Relaxed structures from a DFT study of an adlayer of SiF on Ru/Si-terminated CsCl-type RuSi(110)

They can include metastable forms and reference structures, such as a clean host or a free molecule. Learned potentials proposed many of the starting structures, and made any amorphous part.

A slab (FRu32Si33), relaxed in rev-vdW-DF2 with the first 32 atoms held:
66
Lattice="10.1525 0 0 -3.3842 9.5719 0 0 0 25" pbc="T T F"
Ru 0.846 1.196 6
Si 3.384 1.196 6
Ru 5.922 1.196 6
Si 8.46 1.196 6
Si 0 3.59 6
Ru 2.538 3.59 6
Si 5.076 3.59 6
Ru 7.614 3.59 6
Ru -0.846 5.982 6
Si 1.692 5.982 6
Ru 4.23 5.982 6
Si 6.768 5.982 6
Si -1.692 8.375 6
Ru 0.846 8.375 6
Si 3.384 8.375 6
Ru 5.922 8.375 6
Si 0 0 8.072
Ru 2.538 0 8.072
Si 5.076 0 8.072
Ru 7.614 0 8.072
Ru -0.846 2.393 8.072
Si 1.692 2.393 8.072
Ru 4.23 2.393 8.072
Si 6.768 2.393 8.072
Si -1.692 4.786 8.072
Ru 0.846 4.786 8.072
Si 3.384 4.786 8.072
Ru 5.922 4.786 8.072
Ru -2.538 7.179 8.072
Si 0 7.179 8.072
Ru 2.538 7.179 8.072
Si 5.076 7.179 8.072
Ru 0.846 1.197 10.087
Ru 5.923 1.196 10.087
Si -0.029 3.55 10.142
Ru 2.514 3.605 10.125
Ru 7.615 3.589 10.087
Ru -0.823 5.965 10.123
Ru 4.208 5.999 10.124
Ru 0.869 8.361 10.123
Si 3.413 8.416 10.14
Ru 5.922 8.375 10.087
Si 3.385 1.197 10.182
Si 8.461 1.196 10.179
Si 5.087 3.583 10.176
Si 1.692 5.984 10.208
Si 6.769 5.983 10.182
Si -1.702 8.384 10.177
Ru 2.523 0.019 12.125
Ru 7.615 0.001 12.12
Ru 4.247 2.374 12.124
Ru 9.305 2.392 12.121
Ru 5.946 4.778 12.125
Ru 7.593 7.188 12.124
Si 3.464 4.729 12.21
Ru 0.847 4.789 12.212
Si -0.077 7.234 12.206
Ru 2.536 7.178 12.21
Si 10.151 0 12.285
Si 1.695 2.398 12.294
Si 6.771 2.392 12.284
Si -1.688 4.792 12.294
Si 5.072 7.173 12.296
Si 1.689 9.567 12.296
Si 1.689 5.987 13.975
F 1.686 5.997 15.576

A slab (FRu32Si33), relaxed in rev-vdW-DF2 with the first 32 atoms held:
66
Lattice="10.1525 0 0 -3.3842 9.5719 0 0 0 25" pbc="T T F"
Ru 0.846 1.196 6
Si 3.384 1.196 6
Ru 5.922 1.196 6
Si 8.46 1.196 6
Si 0 3.59 6
Ru 2.538 3.59 6
Si 5.076 3.59 6
Ru 7.614 3.59 6
Ru -0.846 5.982 6
Si 1.692 5.982 6
Ru 4.23 5.982 6
Si 6.768 5.982 6
Si -1.692 8.375 6
Ru 0.846 8.375 6
Si 3.384 8.375 6
Ru 5.922 8.375 6
Si 0 0 8.072
Ru 2.538 0 8.072
Si 5.076 0 8.072
Ru 7.614 0 8.072
Ru -0.846 2.393 8.072
Si 1.692 2.393 8.072
Ru 4.23 2.393 8.072
Si 6.768 2.393 8.072
Si -1.692 4.786 8.072
Ru 0.846 4.786 8.072
Si 3.384 4.786 8.072
Ru 5.922 4.786 8.072
Ru -2.538 7.179 8.072
Si 0 7.179 8.072
Ru 2.538 7.179 8.072
Si 5.076 7.179 8.072
Ru 0.815 1.218 10.123
Ru 5.911 1.181 10.078
Ru 2.538 3.589 10.095
Ru 7.615 3.589 10.124
Ru -0.835 5.999 10.078
Ru 4.261 5.96 10.123
Ru 0.846 8.375 10.092
Ru 5.922 8.375 10.095
Si 3.373 1.194 10.175
Si 8.465 1.189 10.197
Si 0.009 3.587 10.197
Si 5.068 3.592 10.197
Si 1.704 5.984 10.175
Si 6.764 5.99 10.197
Si -1.694 8.387 10.175
Si 3.386 8.364 10.175
Ru 2.529 0.007 12.122
Si 6.646 2.219 12.137
Ru 4.199 2.374 12.126
Ru 0.878 4.806 12.125
Si -1.568 4.96 12.138
Ru -2.53 7.216 12.126
Ru 2.55 7.171 12.123
Ru 4.222 9.536 12.125
Ru 9.24 2.441 12.218
Ru 5.991 4.738 12.217
Si -0.013 0.052 12.282
Si 1.639 2.388 12.282
Si 3.438 4.791 12.283
Si 5.09 7.127 12.282
Si 0.039 7.234 12.319
Si 1.654 9.517 12.319
Si 7.616 3.589 13.785
F 7.621 3.599 15.39

A slab (F4Ru32Si36), relaxed in rev-vdW-DF2 with the first 32 atoms held:
72
Lattice="10.1525 0 0 -3.3842 9.5719 0 0 0 25" pbc="T T F"
Ru 0.846 1.196 6
Si 3.384 1.196 6
Ru 5.922 1.196 6
Si 8.46 1.196 6
Si 0 3.59 6
Ru 2.538 3.59 6
Si 5.076 3.59 6
Ru 7.614 3.59 6
Ru -0.846 5.982 6
Si 1.692 5.982 6
Ru 4.23 5.982 6
Si 6.768 5.982 6
Si -1.692 8.375 6
Ru 0.846 8.375 6
Si 3.384 8.375 6
Ru 5.922 8.375 6
Si 0 0 8.072
Ru 2.538 0 8.072
Si 5.076 0 8.072
Ru 7.614 0 8.072
Ru -0.846 2.393 8.072
Si 1.692 2.393 8.072
Ru 4.23 2.393 8.072
Si 6.768 2.393 8.072
Si -1.692 4.786 8.072
Ru 0.846 4.786 8.072
Si 3.384 4.786 8.072
Ru 5.922 4.786 8.072
Ru -2.538 7.179 8.072
Si 0 7.179 8.072
Ru 2.538 7.179 8.072
Si 5.076 7.179 8.072
Ru 0.846 1.196 10.149
Si 3.383 1.196 10.106
Ru 5.922 1.197 10.15
Si 8.461 1.198 10.106
Ru 2.538 3.59 10.15
Ru 7.614 3.59 10.149
Ru -0.846 5.983 10.15
Si 1.692 5.984 10.106
Ru 4.23 5.982 10.149
Si 6.767 5.982 10.106
Ru 0.846 8.376 10.149
Ru 5.922 8.376 10.149
Si 0.001 3.591 10.199
Si 5.075 3.587 10.199
Si -1.694 8.373 10.199
Si 3.386 8.377 10.199
Si 5.003 0.051 12.235
Si 10.081 0.052 12.235
Si 1.762 2.341 12.235
Si 6.84 2.345 12.236
Ru -0.821 2.429 12.22
Ru 4.249 2.421 12.22
Ru 5.897 4.749 12.22
Ru 0.826 4.759 12.22
Si 3.312 4.838 12.235
Si 8.387 4.836 12.235
Si 0.072 7.13 12.235
Si 5.146 7.128 12.236
Ru -2.52 7.206 12.22
Ru 2.564 7.215 12.22
Ru -0.872 9.535 12.22
Ru 4.21 9.545 12.22
Si 0.001 3.595 14.002
Si 5.063 3.591 14.002
Si -1.698 8.372 14.002
Si 3.376 8.389 14.002
F -0.005 3.592 15.603
F 5.042 3.61 15.603
F -1.703 8.377 15.603
F 3.351 8.405 15.603

A slab (F4Ru32Si36), relaxed in rev-vdW-DF2 with the first 32 atoms held:
72
Lattice="10.1525 0 0 -3.3842 9.5719 0 0 0 25" pbc="T T F"
Ru 0.846 1.196 6
Si 3.384 1.196 6
Ru 5.922 1.196 6
Si 8.46 1.196 6
Si 0 3.59 6
Ru 2.538 3.59 6
Si 5.076 3.59 6
Ru 7.614 3.59 6
Ru -0.846 5.982 6
Si 1.692 5.982 6
Ru 4.23 5.982 6
Si 6.768 5.982 6
Si -1.692 8.375 6
Ru 0.846 8.375 6
Si 3.384 8.375 6
Ru 5.922 8.375 6
Si 0 0 8.072
Ru 2.538 0 8.072
Si 5.076 0 8.072
Ru 7.614 0 8.072
Ru -0.846 2.393 8.072
Si 1.692 2.393 8.072
Ru 4.23 2.393 8.072
Si 6.768 2.393 8.072
Si -1.692 4.786 8.072
Ru 0.846 4.786 8.072
Si 3.384 4.786 8.072
Ru 5.922 4.786 8.072
Ru -2.538 7.179 8.072
Si 0 7.179 8.072
Ru 2.538 7.179 8.072
Si 5.076 7.179 8.072
Ru 0.846 1.196 10.149
Si 3.384 1.196 10.107
Ru 5.922 1.196 10.149
Si 8.46 1.196 10.107
Ru 2.538 3.589 10.149
Ru 7.615 3.589 10.149
Ru -0.846 5.982 10.149
Si 1.692 5.982 10.106
Ru 4.23 5.982 10.149
Si 6.769 5.982 10.106
Ru 0.846 8.375 10.149
Ru 5.922 8.375 10.149
Si 0 3.589 10.199
Si 5.076 3.59 10.199
Si -1.692 8.376 10.199
Si 3.384 8.375 10.199
Si 5.005 0.051 12.235
Si 10.08 0.051 12.235
Si 1.764 2.342 12.235
Si 6.84 2.342 12.235
Ru -0.824 2.424 12.22
Ru 4.253 2.425 12.22
Ru 0.823 4.753 12.22
Si 3.312 4.836 12.235
Ru 5.901 4.754 12.22
Si 8.389 4.837 12.235
Si 0.072 7.128 12.235
Si 5.148 7.128 12.235
Ru -2.515 7.211 12.22
Ru 2.56 7.21 12.22
Ru -0.868 9.54 12.221
Ru 4.207 9.539 12.22
Si 0.001 3.588 14.002
Si 5.074 3.593 14.002
Si -1.693 8.377 14.002
Si 3.387 8.372 14.002
F 0.005 3.585 15.603
F 5.067 3.597 15.603
F -1.697 8.379 15.603
F 3.394 8.368 15.603

A slab (F4Ru32Si36), relaxed in rev-vdW-DF2 with the first 32 atoms held:
72
Lattice="10.1525 0 0 -3.3842 9.5719 0 0 0 25" pbc="T T F"
Ru 0.846 1.196 6
Si 3.384 1.196 6
Ru 5.922 1.196 6
Si 8.46 1.196 6
Si 0 3.59 6
Ru 2.538 3.59 6
Si 5.076 3.59 6
Ru 7.614 3.59 6
Ru -0.846 5.982 6
Si 1.692 5.982 6
Ru 4.23 5.982 6
Si 6.768 5.982 6
Si -1.692 8.375 6
Ru 0.846 8.375 6
Si 3.384 8.375 6
Ru 5.922 8.375 6
Si 0 0 8.072
Ru 2.538 0 8.072
Si 5.076 0 8.072
Ru 7.614 0 8.072
Ru -0.846 2.393 8.072
Si 1.692 2.393 8.072
Ru 4.23 2.393 8.072
Si 6.768 2.393 8.072
Si -1.692 4.786 8.072
Ru 0.846 4.786 8.072
Si 3.384 4.786 8.072
Ru 5.922 4.786 8.072
Ru -2.538 7.179 8.072
Si 0 7.179 8.072
Ru 2.538 7.179 8.072
Si 5.076 7.179 8.072
Si 3.38 1.226 10.1
Ru 5.925 1.243 10.115
Ru 7.601 3.622 10.111
Ru -0.868 6.022 10.116
Si 6.791 6.014 10.126
Ru 0.812 8.385 10.127
Ru 5.933 8.39 10.131
Ru 0.914 1.181 10.159
Si 8.482 1.219 10.152
Si -0.015 3.577 10.162
Ru 2.621 3.562 10.17
Si 5.113 3.636 10.199
Si 1.675 5.938 10.162
Ru 4.233 5.993 10.152
Si 3.407 8.339 10.196
Si -1.69 8.396 10.168
Si 5.067 0.014 11.954
Ru 9.285 2.377 12.111
Ru 0.793 4.719 12.099
Si 10.026 0.035 12.243
Ru 5.989 4.86 12.203
Si 0.049 7.051 12.25
Ru 2.507 7.198 12.221
Ru -2.451 7.335 12.217
Ru 4.161 9.515 12.201
Si 6.844 2.347 12.254
Si 1.633 2.399 12.345
Si 3.265 4.838 12.256
Si 8.454 4.774 12.348
Si 5.107 7.173 12.274
Ru 2.637 0.135 12.362
Ru 4.363 2.456 12.371
Si 5.061 3.889 14.038
Si -1.61 8.383 14.039
Si 2.754 8.811 14.105
Si 4.162 0.783 14.195
F 4.923 3.959 15.627
F -1.52 8.261 15.629
F 3.347 8.408 15.553
F 3.598 1.2 15.653

A slab (F6Ru32Si38), relaxed in rev-vdW-DF2 with the first 32 atoms held:
76
Lattice="10.1525 0 0 -3.3842 9.5719 0 0 0 25" pbc="T T F"
Ru 0.846 1.196 6
Si 3.384 1.196 6
Ru 5.922 1.196 6
Si 8.46 1.196 6
Si 0 3.59 6
Ru 2.538 3.59 6
Si 5.076 3.59 6
Ru 7.614 3.59 6
Ru -0.846 5.982 6
Si 1.692 5.982 6
Ru 4.23 5.982 6
Si 6.768 5.982 6
Si -1.692 8.375 6
Ru 0.846 8.375 6
Si 3.384 8.375 6
Ru 5.922 8.375 6
Si 0 0 8.072
Ru 2.538 0 8.072
Si 5.076 0 8.072
Ru 7.614 0 8.072
Ru -0.846 2.393 8.072
Si 1.692 2.393 8.072
Ru 4.23 2.393 8.072
Si 6.768 2.393 8.072
Si -1.692 4.786 8.072
Ru 0.846 4.786 8.072
Si 3.384 4.786 8.072
Ru 5.922 4.786 8.072
Ru -2.538 7.179 8.072
Si 0 7.179 8.072
Ru 2.538 7.179 8.072
Si 5.076 7.179 8.072
Si 8.445 1.149 10.139
Si 3.366 1.22 10.12
Ru 5.899 1.243 10.119
Ru -0.822 5.936 10.119
Si 1.711 5.959 10.12
Si 6.784 6.03 10.139
Si 3.404 8.337 10.135
Si -1.712 8.414 10.135
Ru 0.846 8.376 10.093
Ru 5.922 8.376 10.125
Ru 0.884 1.184 10.183
Si -0.027 3.538 10.212
Ru 2.538 3.59 10.234
Si 5.103 3.641 10.212
Ru 7.614 3.59 10.173
Ru 4.192 5.995 10.183
Si 5.074 0.028 11.97
Si 0.003 7.15 11.97
Si 6.841 2.289 12.243
Ru 9.273 2.282 12.221
Ru 5.956 4.897 12.221
Si 8.388 4.891 12.243
Ru -2.399 7.359 12.179
Ru 4.092 9.393 12.179
Si 1.738 2.341 12.274
Si 3.338 4.839 12.274
Si 5.193 7.216 12.337
Si 6.652 9.535 12.337
Ru 2.694 0.083 12.351
Ru 4.351 2.48 12.376
Ru 0.726 4.699 12.376
Ru 2.382 7.096 12.351
Si -0.146 3.401 14.062
Si 5.22 3.78 14.062
Si 4.104 0.681 14.226
Si 0.973 6.499 14.227
Si -1.058 7.947 14.154
Si 2.75 8.804 14.154
F -1.758 8.234 15.58
F 3.45 8.518 15.58
F 3.551 1.206 15.651
F -0.259 3.481 15.651
F 5.331 3.702 15.651
F 1.525 5.974 15.651

A slab (F6Ru32Si38), relaxed in rev-vdW-DF2 with the first 32 atoms held:
76
Lattice="10.1525 0 0 -3.3842 9.5719 0 0 0 25" pbc="T T F"
Ru 0.846 1.196 6
Si 3.384 1.196 6
Ru 5.922 1.196 6
Si 8.46 1.196 6
Si 0 3.59 6
Ru 2.538 3.59 6
Si 5.076 3.59 6
Ru 7.614 3.59 6
Ru -0.846 5.982 6
Si 1.692 5.982 6
Ru 4.23 5.982 6
Si 6.768 5.982 6
Si -1.692 8.375 6
Ru 0.846 8.375 6
Si 3.384 8.375 6
Ru 5.922 8.375 6
Si 0 0 8.072
Ru 2.538 0 8.072
Si 5.076 0 8.072
Ru 7.614 0 8.072
Ru -0.846 2.393 8.072
Si 1.692 2.393 8.072
Ru 4.23 2.393 8.072
Si 6.768 2.393 8.072
Si -1.692 4.786 8.072
Ru 0.846 4.786 8.072
Si 3.384 4.786 8.072
Ru 5.922 4.786 8.072
Ru -2.538 7.179 8.072
Si 0 7.179 8.072
Ru 2.538 7.179 8.072
Si 5.076 7.179 8.072
Ru 0.847 1.188 10.128
Si 3.357 1.158 10.099
Ru 5.907 1.191 10.147
Si 8.473 1.222 10.103
Ru 2.528 3.593 10.143
Ru 7.597 3.588 10.146
Si 6.761 5.945 10.102
Si 1.732 6.025 10.133
Si -1.715 8.346 10.135
Ru 5.95 8.364 10.137
Si 5.033 3.526 10.181
Si 0.034 3.644 10.18
Ru -0.891 6.005 10.188
Ru 4.261 5.959 10.18
Ru 0.851 8.358 10.167
Si 3.387 8.414 10.197
Si 5.064 7.324 12.102
Ru 7.68 0.106 12.19
Si 10.087 0.127 12.244
Ru 4.106 2.258 12.188
Si 6.911 2.369 12.216
Ru -0.714 2.548 12.202
Si 3.328 4.805 12.203
Si 8.418 4.797 12.222
Ru 0.898 4.902 12.202
Ru -1.018 9.35 12.2
Si 4.995 0 12.259
Si 1.733 2.241 12.251
Ru 5.855 4.539 12.323
Si 0.189 7.185 12.283
Ru 2.673 7.305 12.312
Ru 7.409 6.983 12.379
Si 4.962 3.244 14.028
Si 0.146 3.698 13.996
Si -1.7 8.201 14.02
Si 6.054 6.095 14.181
Si 3.431 9.094 14.284
Si 3.796 6.856 14.531
F 5.86 0.344 15.309
F 5.001 3.304 15.621
F 0.153 3.574 15.589
F 6.774 5.726 15.584
F 3.036 5.887 15.586
F -1.629 8.239 15.614

A slab (F6Ru32Si38), relaxed in rev-vdW-DF2 with the first 32 atoms held:
76
Lattice="10.1525 0 0 -3.3842 9.5719 0 0 0 25" pbc="T T F"
Ru 0.846 1.196 6
Si 3.384 1.196 6
Ru 5.922 1.196 6
Si 8.46 1.196 6
Si 0 3.59 6
Ru 2.538 3.59 6
Si 5.076 3.59 6
Ru 7.614 3.59 6
Ru -0.846 5.982 6
Si 1.692 5.982 6
Ru 4.23 5.982 6
Si 6.768 5.982 6
Si -1.692 8.375 6
Ru 0.846 8.375 6
Si 3.384 8.375 6
Ru 5.922 8.375 6
Si 0 0 8.072
Ru 2.538 0 8.072
Si 5.076 0 8.072
Ru 7.614 0 8.072
Ru -0.846 2.393 8.072
Si 1.692 2.393 8.072
Ru 4.23 2.393 8.072
Si 6.768 2.393 8.072
Si -1.692 4.786 8.072
Ru 0.846 4.786 8.072
Si 3.384 4.786 8.072
Ru 5.922 4.786 8.072
Ru -2.538 7.179 8.072
Si 0 7.179 8.072
Ru 2.538 7.179 8.072
Si 5.076 7.179 8.072
Ru 0.834 1.179 10.091
Ru 2.539 3.591 10.108
Ru 4.229 5.981 10.108
Ru 5.934 8.392 10.091
Si 3.402 1.152 10.17
Ru 5.891 1.223 10.174
Si 8.449 1.204 10.182
Si -0.048 3.592 10.171
Si 5.106 3.568 10.163
Ru 7.579 3.609 10.174
Ru -0.811 5.962 10.174
Si 1.661 6.004 10.163
Si 6.816 5.979 10.171
Ru 0.876 8.349 10.174
Si -1.681 8.367 10.182
Si 3.365 8.419 10.17
Si 1.672 2.365 11.969
Si 3.385 4.785 11.998
Si 5.097 7.207 11.969
Ru 2.558 0.061 12.199
Ru -0.795 2.432 12.199
Ru 7.563 7.138 12.199
Ru 4.21 9.51 12.199
Si 5.076 0 12.315
Ru 4.215 2.421 12.347
Si 6.805 2.367 12.343
Si -1.692 4.786 12.315
Ru 0.877 4.781 12.347
Ru 5.89 4.79 12.347
Si -0.037 7.205 12.343
Ru 2.552 7.15 12.346
Si 0 0 12.394
Si 2.677 1.598 14.147
Si 0.615 3.056 14.147
Si 6.153 6.513 14.148
Si 4.091 7.971 14.146
Si 4.404 4.064 14.206
Si 2.365 5.506 14.204
F 3.185 1.094 15.588
F -0.03 3.368 15.589
F 4.989 3.65 15.648
F 1.783 5.918 15.648
F 6.8 6.2 15.589
F 3.585 8.475 15.588

A slab (F6Ru32Si38), relaxed in rev-vdW-DF2 with the first 32 atoms held:
76
Lattice="10.1525 0 0 -3.3842 9.5719 0 0 0 25" pbc="T T F"
Ru 0.846 1.196 6
Si 3.384 1.196 6
Ru 5.922 1.196 6
Si 8.46 1.196 6
Si 0 3.59 6
Ru 2.538 3.59 6
Si 5.076 3.59 6
Ru 7.614 3.59 6
Ru -0.846 5.982 6
Si 1.692 5.982 6
Ru 4.23 5.982 6
Si 6.768 5.982 6
Si -1.692 8.375 6
Ru 0.846 8.375 6
Si 3.384 8.375 6
Ru 5.922 8.375 6
Si 0 0 8.072
Ru 2.538 0 8.072
Si 5.076 0 8.072
Ru 7.614 0 8.072
Ru -0.846 2.393 8.072
Si 1.692 2.393 8.072
Ru 4.23 2.393 8.072
Si 6.768 2.393 8.072
Si -1.692 4.786 8.072
Ru 0.846 4.786 8.072
Si 3.384 4.786 8.072
Ru 5.922 4.786 8.072
Ru -2.538 7.179 8.072
Si 0 7.179 8.072
Ru 2.538 7.179 8.072
Si 5.076 7.179 8.072
Si 8.446 1.148 10.139
Si 3.366 1.22 10.12
Ru 5.898 1.244 10.119
Ru -0.822 5.935 10.119
Si 1.71 5.959 10.12
Si 6.783 6.031 10.139
Si 3.405 8.337 10.135
Si -1.713 8.414 10.135
Ru 0.846 8.375 10.093
Ru 5.922 8.375 10.125
Ru 0.884 1.184 10.183
Si -0.026 3.537 10.212
Ru 2.538 3.589 10.233
Si 5.102 3.642 10.212
Ru 7.614 3.59 10.175
Ru 4.192 5.995 10.183
Si 5.073 0.027 11.97
Si 0.003 7.152 11.97
Si 6.843 2.287 12.241
Ru 9.275 2.28 12.222
Ru 5.954 4.899 12.222
Si 8.386 4.892 12.241
Ru -2.399 7.358 12.18
Ru 4.091 9.393 12.18
Ru 2.695 0.083 12.349
Si 1.737 2.342 12.274
Si 3.339 4.837 12.274
Ru 2.382 7.096 12.349
Si 5.191 7.216 12.339
Si 6.654 9.535 12.339
Ru 4.349 2.48 12.376
Ru 0.728 4.699 12.376
Si -0.163 3.412 14.061
Si 5.24 3.766 14.061
Si 4.101 0.683 14.226
Si 0.975 6.496 14.226
Si -1.054 7.947 14.154
Si 2.746 8.803 14.154
F -0.307 3.513 15.646
F 5.387 3.664 15.645
F -1.751 8.237 15.58
F 3.444 8.514 15.58
F 3.545 1.205 15.65
F 1.531 5.974 15.65

A slab (F8Ru32Si40), relaxed in rev-vdW-DF2 with the first 32 atoms held:
80
Lattice="10.1525 0 0 -3.3842 9.5719 0 0 0 25" pbc="T T F"
Ru 0.846 1.196 6
Si 3.384 1.196 6
Ru 5.922 1.196 6
Si 8.46 1.196 6
Si 0 3.59 6
Ru 2.538 3.59 6
Si 5.076 3.59 6
Ru 7.614 3.59 6
Ru -0.846 5.982 6
Si 1.692 5.982 6
Ru 4.23 5.982 6
Si 6.768 5.982 6
Si -1.692 8.375 6
Ru 0.846 8.375 6
Si 3.384 8.375 6
Ru 5.922 8.375 6
Si 0 0 8.072
Ru 2.538 0 8.072
Si 5.076 0 8.072
Ru 7.614 0 8.072
Ru -0.846 2.393 8.072
Si 1.692 2.393 8.072
Ru 4.23 2.393 8.072
Si 6.768 2.393 8.072
Si -1.692 4.786 8.072
Ru 0.846 4.786 8.072
Si 3.384 4.786 8.072
Ru 5.922 4.786 8.072
Ru -2.538 7.179 8.072
Si 0 7.179 8.072
Ru 2.538 7.179 8.072
Si 5.076 7.179 8.072
Ru 0.846 1.196 10.115
Ru 2.538 3.59 10.114
Ru 4.231 5.982 10.114
Ru 5.922 8.375 10.114
Si 3.422 1.169 10.158
Ru 5.923 1.196 10.196
Si 8.424 1.221 10.158
Si -0.036 3.615 10.158
Si 5.114 3.562 10.157
Ru 7.615 3.588 10.196
Ru -0.846 5.981 10.196
Si 1.656 6.007 10.157
Si 6.805 5.956 10.157
Si -1.655 8.349 10.158
Ru 0.847 8.374 10.196
Si 3.348 8.4 10.158
Si 1.695 2.393 11.999
Si 3.387 4.785 12
Si 5.078 7.176 12
Si -3.383 9.57 11.999
Ru 7.615 -0.001 12.321
Ru -0.844 2.391 12.321
Ru 4.23 2.392 12.318
Ru 0.846 4.785 12.32
Ru 5.924 4.784 12.319
Ru -2.538 7.178 12.319
Ru 2.541 7.177 12.32
Ru -0.844 9.569 12.319
Si 6.771 2.39 12.35
Si -1.689 4.785 12.35
Si 0.002 7.178 12.351
Si 1.694 9.57 12.351
Si 9.138 0.716 14.171
Si 2.712 1.671 14.171
Si 0.678 3.109 14.171
Si 4.404 4.063 14.171
Si 2.37 5.502 14.171
Si 6.097 6.456 14.171
Si 4.063 7.895 14.171
Si -2.365 8.85 14.171
F 8.559 1.125 15.615
F 3.293 1.261 15.613
F 0.101 3.517 15.616
F 4.986 3.652 15.613
F 1.793 5.91 15.616
F 6.678 6.044 15.613
F 3.484 8.304 15.615
F -1.784 8.44 15.613

A slab (F8Ru32Si40), relaxed in rev-vdW-DF2 with the first 32 atoms held:
80
Lattice="10.1525 0 0 -3.3842 9.5719 0 0 0 25" pbc="T T F"
Ru 0.846 1.196 6
Si 3.384 1.196 6
Ru 5.922 1.196 6
Si 8.46 1.196 6
Si 0 3.59 6
Ru 2.538 3.59 6
Si 5.076 3.59 6
Ru 7.614 3.59 6
Ru -0.846 5.982 6
Si 1.692 5.982 6
Ru 4.23 5.982 6
Si 6.768 5.982 6
Si -1.692 8.375 6
Ru 0.846 8.375 6
Si 3.384 8.375 6
Ru 5.922 8.375 6
Si 0 0 8.072
Ru 2.538 0 8.072
Si 5.076 0 8.072
Ru 7.614 0 8.072
Ru -0.846 2.393 8.072
Si 1.692 2.393 8.072
Ru 4.23 2.393 8.072
Si 6.768 2.393 8.072
Si -1.692 4.786 8.072
Ru 0.846 4.786 8.072
Si 3.384 4.786 8.072
Ru 5.922 4.786 8.072
Ru -2.538 7.179 8.072
Si 0 7.179 8.072
Ru 2.538 7.179 8.072
Si 5.076 7.179 8.072
Ru 0.857 1.212 10.095
Si 8.43 1.219 10.139
Ru 2.526 3.574 10.095
Si 5.107 3.567 10.139
Si 1.661 6.004 10.139
Ru 4.228 5.98 10.097
Si 6.781 5.973 10.128
Si -1.661 8.354 10.139
Si 3.371 8.385 10.128
Ru 5.924 8.377 10.097
Si 3.395 1.189 10.178
Ru 5.931 1.179 10.239
Si -0.011 3.598 10.178
Ru 7.607 3.607 10.239
Ru -0.866 5.984 10.239
Ru 0.866 8.374 10.238
Si 0.029 0.04 11.97
Si 3.356 4.745 11.971
Si 5.077 7.179 11.981
Si 1.692 2.393 12.23
Ru 2.431 0.03 12.282
Ru -0.779 2.304 12.283
Si 6.769 2.393 12.303
Ru 4.162 2.481 12.282
Ru 0.954 4.757 12.283
Ru 5.844 4.831 12.322
Ru 2.61 7.124 12.322
Si 0 7.18 12.301
Ru 7.543 7.234 12.323
Ru 4.309 9.526 12.323
Si 8.27 4.918 12.362
Si 1.883 9.439 12.357
Si 3.856 0.86 13.945
Si -0.471 3.924 13.945
Si 9.134 0.696 14.189
Si 4.404 4.088 14.188
Si 2.388 5.516 14.188
Si 6.091 6.46 14.202
Si 4.063 7.897 14.203
Si -2.388 8.842 14.188
F 4.02 0.744 15.524
F -0.631 4.037 15.525
F 8.59 1.212 15.614
F 4.949 3.572 15.613
F 1.721 5.858 15.614
F 6.712 6.02 15.625
F 3.441 8.335 15.626
F -1.719 8.499 15.613

A slab (F8Ru32Si40), relaxed in rev-vdW-DF2 with the first 32 atoms held:
80
Lattice="10.1525 0 0 -3.3842 9.5719 0 0 0 25" pbc="T T F"
Ru 0.846 1.196 6
Si 3.384 1.196 6
Ru 5.922 1.196 6
Si 8.46 1.196 6
Si 0 3.59 6
Ru 2.538 3.59 6
Si 5.076 3.59 6
Ru 7.614 3.59 6
Ru -0.846 5.982 6
Si 1.692 5.982 6
Ru 4.23 5.982 6
Si 6.768 5.982 6
Si -1.692 8.375 6
Ru 0.846 8.375 6
Si 3.384 8.375 6
Ru 5.922 8.375 6
Si 0 0 8.072
Ru 2.538 0 8.072
Si 5.076 0 8.072
Ru 7.614 0 8.072
Ru -0.846 2.393 8.072
Si 1.692 2.393 8.072
Ru 4.23 2.393 8.072
Si 6.768 2.393 8.072
Si -1.692 4.786 8.072
Ru 0.846 4.786 8.072
Si 3.384 4.786 8.072
Ru 5.922 4.786 8.072
Ru -2.538 7.179 8.072
Si 0 7.179 8.072
Ru 2.538 7.179 8.072
Si 5.076 7.179 8.072
Ru 0.881 8.346 10.003
Si 3.344 1.167 10.139
Si 8.438 1.177 10.146
Ru 7.542 3.621 10.124
Ru -0.805 5.928 10.145
Si 1.656 5.932 10.146
Si -1.73 8.38 10.126
Si 3.385 8.354 10.139
Ru 5.888 8.36 10.149
Ru 5.931 1.176 10.161
Ru 2.563 3.546 10.216
Si -0.043 3.577 10.199
Si 5.045 3.593 10.179
Ru 4.144 6.008 10.197
Si 6.757 5.99 10.17
Ru 0.859 1.167 10.273
Si -0.143 7.708 12.012
Si 1.532 9.559 11.995
Si 6.722 2.413 12.197
Ru 9.074 2.405 12.201
Ru 5.77 4.749 12.232
Ru -2.462 7.193 12.177
Si 1.758 2.424 12.303
Si 8.397 4.832 12.252
Si 3.28 4.939 12.273
Ru 2.231 7.214 12.303
Si 5.174 7.191 12.324
Si 6.664 9.552 12.252
Ru 4.277 2.223 12.414
Ru 0.829 4.611 12.355
Ru 4.218 9.429 12.353
Ru 2.151 0.193 13.069
Si 4.941 3.709 14.08
Si 0.82 6.312 14.129
Si 8.584 1.05 14.241
Si 0.06 3.311 14.246
Si 2.714 8.723 14.18
Si -1.26 7.598 14.312
Si 4.106 0.592 14.428
Si 0.748 1.108 14.868
F 7.546 1.658 15.347
F -0.831 4.07 15.379
F 1.526 5.947 15.538
F 4.779 3.947 15.641
F 3.359 8.228 15.573
F -2.029 7.443 15.717
F 4.021 1.229 15.906
F 1.152 0.795 16.394
